Relaxed crystal structures

Ba4ZnRuO8 (C2/m), relaxed in r2SCAN:
{"group": "C2/m", "cell": {"a": 13.769, "b": 3.97, "c": 8.357, "beta": 107.66}, "sites": [["Ru", "2a", 0, 0, 0], ["Zn", "2c", 0, 0, 0.5], ["O", "2b", 0, 0.5, 0], ["O", "2d", 0, 0.5, 0.5], ["O", "4i", -0.0005, 0, 0.2299], ["O", "4i", 0.1493, 0, 0.0749], ["O", "4i", 0.1549, 0, 0.5778], ["Ba", "4i", 0.3571, 0, 0.1899], ["Ba", "4i", 0.3581, 0, 0.6683]]}

Ba4CuRuO8 (C2/m), relaxed in r2SCAN:
{"group": "C2/m", "cell": {"a": 13.654, "b": 3.943, "c": 8.416, "beta": 107.94}, "sites": [["Ru", "2a", 0, 0, 0], ["Cu", "2c", 0, 0, 0.5], ["O", "2b", 0, 0.5, 0], ["O", "2d", 0, 0.5, 0.5], ["O", "4i", -0.0007, 0, 0.2302], ["O", "4i", 0.1514, 0, 0.0776], ["O", "4i", 0.1485, 0, 0.5726], ["Ba", "4i", 0.3574, 0, 0.1891], ["Ba", "4i", 0.3584, 0, 0.6689]]}
